Relaxed structures from a DFT study of Al at the Σ11 (332)[1-10] symmetric tilt grain boundary in fcc Cu

They can include metastable forms and reference structures, such as a clean host or a free molecule. Learned potentials proposed many of the starting structures, and made any amorphous part.

A periodic cell (AlCu247), relaxed in r2SCAN with the first 40 atoms held:
248
Lattice="10.1135 0 0 5.0567 11.8591 0 0 0 24.1077" pbc="T T T"
Cu 1.264 0.145 0.593
Cu 3.793 0.145 0.593
Cu 6.321 0.145 0.593
Cu 8.849 0.145 0.593
Cu 2.528 2.314 0.646
Cu 5.057 2.314 0.646
Cu 7.585 2.314 0.646
Cu 10.113 2.314 0.646
Cu 3.793 4.415 1.07
Cu 6.321 4.415 1.07
Cu 8.849 4.415 1.07
Cu 11.377 4.415 1.07
Cu 5.057 6.715 1.414
Cu 7.585 6.715 1.414
Cu 10.113 6.715 1.414
Cu 12.641 6.715 1.414
Cu 6.321 8.959 1.498
Cu 8.849 8.959 1.498
Cu 11.377 8.959 1.498
Cu 13.906 8.959 1.498
Cu 3.793 3.03 22.609
Cu 6.321 3.03 22.609
Cu 8.849 3.03 22.609
Cu 11.377 3.03 22.609
Cu 2.528 0.786 22.694
Cu 5.057 0.786 22.694
Cu 7.585 0.786 22.694
Cu 10.113 0.786 22.694
Cu 6.321 10.344 23.037
Cu 8.849 10.344 23.037
Cu 11.377 10.344 23.037
Cu 13.906 10.344 23.037
Cu 3.793 6.074 23.515
Cu 6.321 6.074 23.515
Cu 8.849 6.074 23.515
Cu 11.377 6.074 23.515
Cu 5.057 8.244 23.462
Cu 7.585 8.244 23.462
Cu 10.113 8.244 23.462
Cu 12.641 8.244 23.462
Cu 5.056 10.946 2.362
Cu 7.585 10.946 2.362
Cu 10.113 10.945 2.361
Cu 12.641 10.945 2.362
Cu 1.264 1.304 2.697
Cu 3.793 1.303 2.698
Cu 6.32 1.303 2.698
Cu 8.85 1.304 2.697
Cu 2.528 3.446 2.983
Cu 5.056 3.447 2.985
Cu 7.584 3.446 2.983
Cu 10.113 3.445 2.982
Cu 3.793 5.648 3.296
Cu 6.32 5.648 3.296
Cu 8.849 5.645 3.293
Cu 11.378 5.646 3.293
Cu 5.057 7.881 3.579
Cu 7.584 7.88 3.576
Cu 10.113 7.88 3.576
Cu 12.643 7.88 3.576
Cu 6.319 9.935 4.182
Cu 8.848 9.933 4.181
Cu 11.376 9.933 4.182
Cu 13.906 9.935 4.182
Cu 2.525 0.225 4.613
Cu 5.055 0.222 4.616
Cu 7.585 0.225 4.614
Cu 10.112 0.226 4.616
Cu 1.262 2.404 4.919
Cu 3.79 2.402 4.92
Cu 6.319 2.403 4.92
Cu 8.847 2.404 4.919
Cu 2.528 4.584 5.207
Cu 5.056 4.583 5.21
Cu 7.583 4.584 5.208
Cu 10.112 4.582 5.205
Cu 3.794 6.777 5.517
Cu 6.319 6.777 5.517
Cu 8.848 6.775 5.51
Cu 11.379 6.775 5.51
Cu 5.056 8.895 6.022
Cu 7.579 8.891 6.017
Cu 10.113 8.889 6.02
Cu 12.648 8.891 6.017
Cu 6.317 11.004 6.538
Cu 8.841 11.003 6.535
Cu 11.384 11.001 6.536
Cu 13.908 11.004 6.538
Cu 2.526 1.336 6.846
Cu 5.057 1.336 6.845
Cu 7.587 1.336 6.846
Cu 10.113 1.339 6.844
Cu 3.794 3.514 7.136
Cu 6.322 3.514 7.136
Cu 8.85 3.517 7.133
Cu 11.379 3.517 7.133
Cu 2.534 5.69 7.433
Cu 5.058 5.692 7.438
Cu 7.582 5.69 7.434
Cu 10.114 5.692 7.429
Cu 8.838 7.836 7.846
Cu 11.389 7.836 7.845
Cu 3.799 7.845 7.856
Cu 6.316 7.845 7.857
Cu 5.055 9.898 8.485
Cu 7.569 9.894 8.486
Al 10.112 9.882 8.516
Cu 12.655 9.893 8.487
Cu 1.26 0.28 8.761
Cu 3.787 0.284 8.768
Cu 6.324 0.283 8.768
Cu 8.851 0.279 8.761
Cu 2.527 2.485 9.073
Cu 5.058 2.482 9.075
Cu 7.589 2.484 9.072
Cu 10.114 2.485 9.07
Cu 3.793 4.624 9.358
Cu 6.321 4.624 9.358
Cu 8.851 4.632 9.354
Cu 11.376 4.633 9.354
Cu 5.056 6.844 9.684
Cu 7.578 6.847 9.681
Cu 12.646 6.846 9.68
Cu 10.112 6.857 9.675
Cu 3.793 8.82 10.582
Cu 6.314 8.822 10.581
Cu 8.839 8.813 10.608
Cu 11.382 8.81 10.611
Cu 5.056 11.072 10.646
Cu 7.583 11.073 10.65
Cu 10.113 11.085 10.671
Cu 12.642 11.072 10.651
Cu 1.267 1.522 10.988
Cu 3.795 1.527 10.995
Cu 6.325 1.526 10.996
Cu 8.853 1.522 10.988
Cu 2.526 3.629 11.406
Cu 5.057 3.628 11.41
Cu 7.588 3.629 11.406
Cu 10.114 3.629 11.404
Cu 3.791 5.798 11.46
Cu 6.32 5.797 11.46
Cu 8.849 5.805 11.455
Cu 11.375 5.806 11.455
Cu 5.055 9.556 12.714
Cu 7.58 9.559 12.719
Cu 10.111 9.561 12.728
Cu 12.643 9.559 12.72
Cu 6.315 11.725 12.651
Cu 8.841 11.728 12.659
Cu 11.381 11.728 12.66
Cu 13.907 11.725 12.652
Cu 3.789 7.454 13.125
Cu 6.319 7.454 13.124
Cu 8.847 7.456 13.126
Cu 11.374 7.456 13.127
Cu 1.263 2.91 13.546
Cu 3.791 2.909 13.548
Cu 6.321 2.909 13.548
Cu 8.849 2.91 13.546
Cu 2.524 5.155 13.463
Cu 5.054 5.154 13.466
Cu 7.584 5.155 13.463
Cu 10.111 5.154 13.462
Cu 2.523 0.927 14.423
Cu 5.055 0.926 14.422
Cu 7.587 0.927 14.424
Cu 10.112 0.928 14.422
Cu 6.319 10.565 14.759
Cu 8.847 10.565 14.764
Cu 11.377 10.565 14.764
Cu 13.905 10.566 14.759
Cu 5.055 8.418 15.042
Cu 7.583 8.418 15.044
Cu 10.111 8.417 15.047
Cu 12.64 8.417 15.045
Cu 6.319 6.216 15.35
Cu 3.79 6.216 15.35
Cu 8.847 6.216 15.35
Cu 11.375 6.216 15.35
Cu 2.528 3.984 15.627
Cu 5.056 3.983 15.629
Cu 7.585 3.984 15.628
Cu 10.113 3.984 15.627
Cu 1.263 1.934 16.245
Cu 3.792 1.933 16.243
Cu 6.321 1.933 16.244
Cu 8.85 1.934 16.245
Cu 5.057 11.641 16.673
Cu 7.585 11.641 16.675
Cu 10.113 11.641 16.676
Cu 12.642 11.641 16.675
Cu 6.321 9.458 16.977
Cu 8.849 9.457 16.979
Cu 11.378 9.458 16.979
Cu 13.907 9.458 16.977
Cu 5.055 7.274 17.266
Cu 7.584 7.273 17.266
Cu 10.112 7.273 17.268
Cu 12.64 7.273 17.266
Cu 3.792 5.08 17.572
Cu 6.321 5.08 17.572
Cu 8.849 5.08 17.572
Cu 11.378 5.08 17.572
Cu 2.528 2.971 18.083
Cu 5.056 2.971 18.083
Cu 7.584 2.971 18.083
Cu 10.113 2.972 18.084
Cu 1.262 0.861 18.593
Cu 3.791 0.861 18.593
Cu 6.319 0.861 18.593
Cu 8.848 0.861 18.592
Cu 5.056 10.525 18.898
Cu 7.584 10.525 18.899
Cu 10.113 10.525 18.9
Cu 12.642 10.525 18.899
Cu 3.79 8.341 19.189
Cu 6.319 8.34 19.189
Cu 8.847 8.34 19.19
Cu 11.375 8.34 19.19
Cu 5.055 6.16 19.493
Cu 7.583 6.159 19.493
Cu 10.112 6.159 19.494
Cu 12.64 6.16 19.494
Cu 3.792 4.009 19.923
Cu 6.32 4.009 19.923
Cu 8.848 4.009 19.923
Cu 11.377 4.009 19.923
Cu 2.527 1.957 20.533
Cu 5.056 1.956 20.533
Cu 7.584 1.957 20.532
Cu 10.113 1.957 20.532
Cu 6.321 11.582 20.812
Cu 8.85 11.582 20.813
Cu 11.378 11.582 20.812
Cu 13.907 11.582 20.812
Cu 5.056 9.381 21.123
Cu 7.585 9.38 21.123
Cu 10.113 9.38 21.123
Cu 12.641 9.381 21.123
Cu 3.793 7.237 21.411
Cu 6.321 7.237 21.411
Cu 8.849 7.237 21.411
Cu 11.378 7.237 21.411
Cu 2.528 5.017 21.745
Cu 5.057 5.017 21.745
Cu 7.585 5.017 21.745
Cu 10.113 5.017 21.745

A periodic cell (AlCu247), relaxed in r2SCAN with the first 40 atoms held:
248
Lattice="10.1135 0 0 5.0567 11.8591 0 0 0 24.1077" pbc="T T T"
Cu 1.264 0.145 0.593
Cu 3.793 0.145 0.593
Cu 6.321 0.145 0.593
Cu 8.849 0.145 0.593
Cu 2.528 2.314 0.646
Cu 5.057 2.314 0.646
Cu 7.585 2.314 0.646
Cu 10.113 2.314 0.646
Cu 3.793 4.415 1.07
Cu 6.321 4.415 1.07
Cu 8.849 4.415 1.07
Cu 11.377 4.415 1.07
Cu 5.057 6.715 1.414
Cu 7.585 6.715 1.414
Cu 10.113 6.715 1.414
Cu 12.641 6.715 1.414
Cu 6.321 8.959 1.498
Cu 8.849 8.959 1.498
Cu 11.377 8.959 1.498
Cu 13.906 8.959 1.498
Cu 3.793 3.03 22.609
Cu 6.321 3.03 22.609
Cu 8.849 3.03 22.609
Cu 11.377 3.03 22.609
Cu 2.528 0.786 22.694
Cu 5.057 0.786 22.694
Cu 7.585 0.786 22.694
Cu 10.113 0.786 22.694
Cu 6.321 10.344 23.037
Cu 8.849 10.344 23.037
Cu 11.377 10.344 23.037
Cu 13.906 10.344 23.037
Cu 3.793 6.074 23.515
Cu 6.321 6.074 23.515
Cu 8.849 6.074 23.515
Cu 11.377 6.074 23.515
Cu 5.057 8.244 23.462
Cu 7.585 8.244 23.462
Cu 10.113 8.244 23.462
Cu 12.641 8.244 23.462
Cu 5.057 10.947 2.363
Cu 7.585 10.947 2.364
Cu 10.114 10.947 2.363
Cu 12.642 10.947 2.363
Cu 1.265 1.306 2.697
Cu 3.794 1.305 2.698
Cu 6.322 1.305 2.698
Cu 8.85 1.306 2.698
Cu 2.529 3.449 2.984
Cu 5.057 3.449 2.984
Cu 7.585 3.449 2.984
Cu 10.113 3.449 2.984
Cu 3.792 5.65 3.295
Cu 6.321 5.649 3.294
Cu 8.85 5.65 3.295
Cu 11.378 5.651 3.295
Cu 5.058 7.884 3.575
Cu 7.587 7.884 3.575
Cu 10.115 7.885 3.576
Cu 12.643 7.885 3.576
Cu 6.321 9.935 4.182
Cu 8.849 9.937 4.184
Cu 11.378 9.938 4.185
Cu 13.906 9.937 4.183
Cu 2.528 0.229 4.617
Cu 5.057 0.228 4.618
Cu 7.585 0.228 4.617
Cu 10.114 0.229 4.616
Cu 1.264 2.409 4.919
Cu 3.792 2.409 4.92
Cu 6.321 2.409 4.92
Cu 8.849 2.409 4.92
Cu 2.528 4.591 5.209
Cu 5.057 4.591 5.207
Cu 7.586 4.592 5.207
Cu 10.115 4.591 5.208
Cu 3.793 6.786 5.513
Cu 6.322 6.786 5.512
Cu 8.852 6.786 5.513
Cu 11.379 6.787 5.515
Cu 5.057 8.897 6.022
Cu 7.587 8.898 6.021
Cu 10.115 8.9 6.023
Cu 12.643 8.9 6.023
Cu 6.321 11.003 6.531
Cu 8.849 11.007 6.537
Cu 11.378 11.008 6.54
Cu 13.908 11.007 6.536
Cu 2.53 1.342 6.845
Cu 5.058 1.343 6.846
Cu 7.587 1.343 6.846
Cu 10.114 1.342 6.844
Cu 3.795 3.525 7.134
Cu 6.323 3.527 7.131
Cu 8.852 3.525 7.134
Cu 11.38 3.522 7.137
Cu 2.531 5.705 7.432
Cu 5.059 5.707 7.431
Cu 7.588 5.707 7.431
Cu 10.115 5.704 7.432
Cu 3.793 7.858 7.858
Cu 6.323 7.857 7.854
Cu 8.852 7.858 7.857
Cu 11.379 7.857 7.859
Cu 5.058 9.904 8.479
Cu 7.585 9.904 8.48
Cu 10.114 9.906 8.48
Cu 12.642 9.906 8.48
Cu 1.266 0.279 8.751
Cu 3.798 0.28 8.758
Cu 6.322 0.285 8.762
Cu 8.846 0.28 8.758
Cu 2.535 2.483 9.078
Cu 5.064 2.491 9.068
Cu 7.584 2.491 9.068
Cu 10.113 2.483 9.077
Cu 3.797 4.636 9.353
Cu 6.322 4.638 9.351
Cu 8.848 4.636 9.353
Cu 11.379 4.638 9.351
Cu 10.114 6.849 9.678
Cu 12.644 6.849 9.678
Cu 5.06 6.856 9.678
Cu 7.585 6.855 9.677
Cu 3.791 8.826 10.566
Cu 6.321 8.829 10.569
Cu 8.851 8.826 10.566
Cu 11.378 8.824 10.566
Cu 5.056 11.07 10.642
Cu 7.591 11.07 10.642
Cu 10.119 11.07 10.642
Cu 12.641 11.071 10.642
Cu 3.822 1.524 10.992
Cu 6.326 1.524 10.991
Cu 8.83 1.525 10.993
Al 1.27 1.521 11.059
Cu 2.543 3.643 11.411
Cu 5.065 3.635 11.404
Cu 7.584 3.635 11.403
Cu 10.106 3.643 11.411
Cu 3.799 5.811 11.456
Cu 6.324 5.806 11.455
Cu 8.848 5.811 11.455
Cu 11.38 5.812 11.457
Cu 8.851 11.706 12.646
Cu 11.38 11.717 12.645
Cu 13.909 11.707 12.646
Cu 5.05 9.52 12.711
Cu 7.594 9.519 12.711
Cu 10.117 9.545 12.704
Cu 12.642 9.545 12.704
Cu 6.324 11.645 12.667
Cu 3.786 7.44 13.141
Cu 6.321 7.436 13.141
Cu 8.856 7.44 13.14
Cu 11.378 7.452 13.136
Cu 6.325 2.901 13.545
Cu 5.059 5.149 13.464
Cu 7.588 5.148 13.463
Cu 2.53 5.156 13.465
Cu 10.116 5.156 13.465
Cu 1.268 2.913 13.555
Cu 3.799 2.909 13.559
Cu 8.85 2.908 13.558
Cu 2.527 0.91 14.414
Cu 5.057 0.915 14.415
Cu 7.588 0.914 14.414
Cu 10.119 0.91 14.413
Cu 6.321 10.54 14.777
Cu 8.847 10.553 14.755
Cu 11.377 10.555 14.751
Cu 13.908 10.553 14.755
Cu 10.113 8.413 15.049
Cu 12.643 8.413 15.049
Cu 5.056 8.405 15.052
Cu 7.586 8.404 15.052
Cu 3.793 6.207 15.358
Cu 6.322 6.203 15.357
Cu 8.849 6.207 15.358
Cu 11.378 6.212 15.356
Cu 2.531 3.981 15.631
Cu 5.06 3.977 15.631
Cu 7.586 3.977 15.63
Cu 10.116 3.981 15.63
Cu 1.266 1.927 16.235
Cu 3.792 1.925 16.236
Cu 6.323 1.924 16.237
Cu 8.853 1.926 16.235
Cu 5.058 11.634 16.673
Cu 7.587 11.634 16.674
Cu 10.114 11.633 16.668
Cu 12.643 11.633 16.668
Cu 6.323 9.449 16.987
Cu 8.85 9.453 16.979
Cu 11.38 9.454 16.977
Cu 13.909 9.453 16.978
Cu 5.058 7.267 17.272
Cu 7.586 7.266 17.272
Cu 10.114 7.269 17.27
Cu 12.643 7.269 17.27
Cu 3.795 5.073 17.576
Cu 6.324 5.073 17.578
Cu 8.852 5.074 17.576
Cu 11.38 5.075 17.575
Cu 2.529 2.964 18.08
Cu 5.058 2.963 18.079
Cu 7.587 2.963 18.079
Cu 10.115 2.964 18.08
Cu 1.264 0.856 18.588
Cu 3.793 0.855 18.589
Cu 6.321 0.854 18.587
Cu 8.849 0.855 18.588
Cu 5.058 10.521 18.901
Cu 7.587 10.521 18.901
Cu 10.114 10.521 18.898
Cu 12.643 10.521 18.897
Cu 3.792 8.338 19.192
Cu 6.321 8.336 19.195
Cu 8.849 8.338 19.192
Cu 11.377 8.338 19.191
Cu 5.057 6.155 19.497
Cu 7.586 6.155 19.497
Cu 10.114 6.156 19.496
Cu 12.642 6.156 19.495
Cu 3.793 4.003 19.923
Cu 6.322 4.003 19.922
Cu 8.85 4.003 19.922
Cu 11.378 4.004 19.923
Cu 2.528 1.952 20.53
Cu 5.057 1.952 20.53
Cu 7.585 1.952 20.53
Cu 10.113 1.952 20.53
Cu 6.322 11.58 20.811
Cu 8.851 11.58 20.812
Cu 11.379 11.58 20.811
Cu 13.907 11.58 20.811
Cu 5.057 9.379 21.125
Cu 7.585 9.379 21.125
Cu 10.114 9.38 21.123
Cu 12.642 9.38 21.123
Cu 3.793 7.236 21.412
Cu 6.322 7.235 21.413
Cu 8.851 7.236 21.412
Cu 11.379 7.236 21.412
Cu 2.529 5.016 21.745
Cu 5.058 5.015 21.745
Cu 7.586 5.015 21.745
Cu 10.114 5.016 21.745

A periodic cell (AlCu247), relaxed in r2SCAN with the first 40 atoms held:
248
Lattice="10.1135 0 0 5.0567 11.8591 0 0 0 24.1077" pbc="T T T"
Cu 1.264 0.145 0.593
Cu 3.793 0.145 0.593
Cu 6.321 0.145 0.593
Cu 8.849 0.145 0.593
Cu 2.528 2.314 0.646
Cu 5.057 2.314 0.646
Cu 7.585 2.314 0.646
Cu 10.113 2.314 0.646
Cu 3.793 4.415 1.07
Cu 6.321 4.415 1.07
Cu 8.849 4.415 1.07
Cu 11.377 4.415 1.07
Cu 5.057 6.715 1.414
Cu 7.585 6.715 1.414
Cu 10.113 6.715 1.414
Cu 12.641 6.715 1.414
Cu 6.321 8.959 1.498
Cu 8.849 8.959 1.498
Cu 11.377 8.959 1.498
Cu 13.906 8.959 1.498
Cu 3.793 3.03 22.609
Cu 6.321 3.03 22.609
Cu 8.849 3.03 22.609
Cu 11.377 3.03 22.609
Cu 2.528 0.786 22.694
Cu 5.057 0.786 22.694
Cu 7.585 0.786 22.694
Cu 10.113 0.786 22.694
Cu 6.321 10.344 23.037
Cu 8.849 10.344 23.037
Cu 11.377 10.344 23.037
Cu 13.906 10.344 23.037
Cu 3.793 6.074 23.515
Cu 6.321 6.074 23.515
Cu 8.849 6.074 23.515
Cu 11.377 6.074 23.515
Cu 5.057 8.244 23.462
Cu 7.585 8.244 23.462
Cu 10.113 8.244 23.462
Cu 12.641 8.244 23.462
Cu 5.056 10.947 2.362
Cu 7.586 10.947 2.363
Cu 10.114 10.946 2.365
Cu 12.642 10.946 2.365
Cu 1.265 1.304 2.697
Cu 3.794 1.303 2.699
Cu 6.321 1.302 2.7
Cu 8.849 1.303 2.699
Cu 2.529 3.447 2.983
Cu 5.057 3.446 2.983
Cu 7.584 3.446 2.983
Cu 10.113 3.447 2.983
Cu 3.792 5.647 3.293
Cu 6.321 5.646 3.292
Cu 8.85 5.648 3.293
Cu 11.378 5.648 3.295
Cu 5.056 7.88 3.576
Cu 7.587 7.88 3.575
Cu 10.115 7.884 3.576
Cu 12.642 7.884 3.576
Cu 6.32 9.93 4.176
Cu 8.848 9.935 4.185
Cu 11.377 9.937 4.187
Cu 13.906 9.935 4.184
Cu 2.527 0.224 4.616
Cu 5.056 0.224 4.623
Cu 7.584 0.225 4.622
Cu 10.112 0.225 4.615
Cu 1.263 2.405 4.917
Cu 3.793 2.406 4.918
Cu 6.32 2.406 4.921
Cu 8.846 2.406 4.918
Cu 2.528 4.586 5.207
Cu 5.056 4.588 5.205
Cu 7.585 4.588 5.205
Cu 10.113 4.586 5.207
Cu 3.791 6.781 5.512
Cu 6.321 6.778 5.508
Cu 8.852 6.781 5.511
Cu 11.378 6.781 5.514
Cu 5.056 8.891 6.018
Cu 7.586 8.891 6.018
Cu 10.114 8.896 6.022
Cu 12.641 8.896 6.022
Cu 6.32 10.992 6.525
Cu 8.851 10.998 6.544
Cu 11.377 11.001 6.55
Cu 13.903 10.998 6.543
Cu 2.535 1.34 6.842
Cu 5.06 1.34 6.848
Cu 7.583 1.34 6.848
Cu 10.109 1.341 6.841
Cu 3.797 3.523 7.133
Cu 6.322 3.525 7.131
Cu 8.848 3.523 7.133
Cu 11.379 3.526 7.133
Cu 2.53 5.699 7.433
Cu 5.059 5.702 7.43
Cu 7.587 5.702 7.43
Cu 10.115 5.699 7.433
Cu 6.322 7.849 7.847
Cu 8.854 7.85 7.85
Cu 3.791 7.85 7.85
Cu 11.379 7.851 7.854
Cu 5.051 9.883 8.496
Cu 7.59 9.882 8.496
Cu 10.116 9.892 8.496
Cu 12.639 9.893 8.496
Al 1.265 0.274 8.777
Cu 3.808 0.277 8.771
Cu 6.321 0.277 8.768
Cu 8.835 0.277 8.769
Cu 2.536 2.496 9.078
Cu 5.061 2.487 9.071
Cu 7.585 2.487 9.07
Cu 10.11 2.496 9.078
Cu 3.797 4.638 9.353
Cu 6.322 4.635 9.351
Cu 8.846 4.638 9.353
Cu 11.379 4.638 9.357
Cu 5.058 6.858 9.674
Cu 7.585 6.858 9.674
Cu 10.114 6.854 9.677
Cu 12.643 6.854 9.677
Cu 3.788 8.816 10.592
Cu 6.32 8.809 10.606
Cu 8.851 8.816 10.592
Cu 11.377 8.815 10.593
Cu 5.048 11.059 10.662
Cu 7.595 11.058 10.664
Cu 10.118 11.068 10.655
Cu 12.639 11.068 10.654
Cu 1.27 1.537 11.022
Cu 3.8 1.528 11
Cu 6.326 1.524 10.989
Cu 8.852 1.529 10.998
Cu 2.532 3.642 11.404
Cu 5.06 3.634 11.4
Cu 7.587 3.634 11.399
Cu 10.115 3.642 11.404
Cu 3.796 5.811 11.454
Cu 6.322 5.81 11.452
Cu 8.848 5.811 11.454
Cu 11.379 5.816 11.457
Cu 5.055 9.553 12.725
Cu 7.586 9.553 12.726
Cu 10.113 9.558 12.719
Cu 12.641 9.558 12.718
Cu 6.32 11.715 12.661
Cu 8.851 11.725 12.658
Cu 11.377 11.727 12.655
Cu 13.903 11.725 12.657
Cu 3.79 7.454 13.13
Cu 6.319 7.451 13.131
Cu 8.849 7.454 13.13
Cu 11.376 7.457 13.133
Cu 1.266 2.91 13.541
Cu 3.794 2.907 13.539
Cu 6.323 2.906 13.536
Cu 8.852 2.908 13.539
Cu 2.528 5.156 13.461
Cu 5.057 5.153 13.459
Cu 7.585 5.152 13.459
Cu 10.113 5.156 13.461
Cu 2.528 0.928 14.421
Cu 5.057 0.928 14.424
Cu 7.585 0.928 14.423
Cu 10.114 0.928 14.421
Cu 6.32 10.563 14.768
Cu 8.848 10.565 14.763
Cu 11.377 10.565 14.76
Cu 13.905 10.565 14.762
Cu 5.056 8.416 15.048
Cu 7.584 8.416 15.049
Cu 10.112 8.418 15.048
Cu 12.642 8.418 15.047
Cu 3.792 6.213 15.35
Cu 6.32 6.212 15.35
Cu 8.848 6.213 15.35
Cu 11.377 6.214 15.351
Cu 2.53 3.981 15.625
Cu 5.058 3.979 15.623
Cu 7.586 3.98 15.623
Cu 10.115 3.981 15.624
Cu 1.265 1.932 16.245
Cu 3.793 1.932 16.245
Cu 6.322 1.932 16.246
Cu 8.851 1.932 16.245
Cu 5.057 11.641 16.675
Cu 7.586 11.641 16.675
Cu 10.114 11.64 16.675
Cu 12.643 11.64 16.674
Cu 6.322 9.456 16.982
Cu 8.85 9.457 16.98
Cu 11.379 9.457 16.979
Cu 13.907 9.457 16.979
Cu 5.057 7.271 17.267
Cu 7.585 7.271 17.267
Cu 10.113 7.271 17.267
Cu 12.642 7.271 17.267
Cu 3.794 5.077 17.57
Cu 6.322 5.077 17.57
Cu 8.85 5.077 17.57
Cu 11.379 5.077 17.571
Cu 2.528 2.97 18.083
Cu 5.057 2.97 18.083
Cu 7.586 2.97 18.083
Cu 10.114 2.97 18.084
Cu 1.263 0.859 18.593
Cu 3.792 0.859 18.593
Cu 6.32 0.859 18.593
Cu 8.848 0.859 18.593
Cu 5.056 10.524 18.9
Cu 7.585 10.524 18.9
Cu 10.113 10.524 18.9
Cu 12.641 10.524 18.9
Cu 3.791 8.339 19.19
Cu 6.319 8.338 19.191
Cu 8.848 8.339 19.19
Cu 11.376 8.339 19.19
Cu 5.056 6.158 19.493
Cu 7.584 6.158 19.493
Cu 10.113 6.158 19.493
Cu 12.641 6.158 19.493
Cu 3.792 4.008 19.922
Cu 6.321 4.008 19.923
Cu 8.849 4.008 19.923
Cu 11.378 4.008 19.924
Cu 2.528 1.956 20.533
Cu 5.056 1.956 20.532
Cu 7.584 1.956 20.533
Cu 10.113 1.956 20.533
Cu 6.322 11.581 20.812
Cu 8.85 11.582 20.812
Cu 11.378 11.581 20.813
Cu 13.907 11.581 20.813
Cu 5.056 9.38 21.123
Cu 7.585 9.38 21.123
Cu 10.113 9.38 21.123
Cu 12.641 9.38 21.123
Cu 3.792 7.236 21.411
Cu 6.321 7.235 21.411
Cu 8.85 7.235 21.41
Cu 11.378 7.236 21.411
Cu 2.529 5.017 21.745
Cu 5.057 5.017 21.745
Cu 7.585 5.016 21.745
Cu 10.114 5.017 21.745
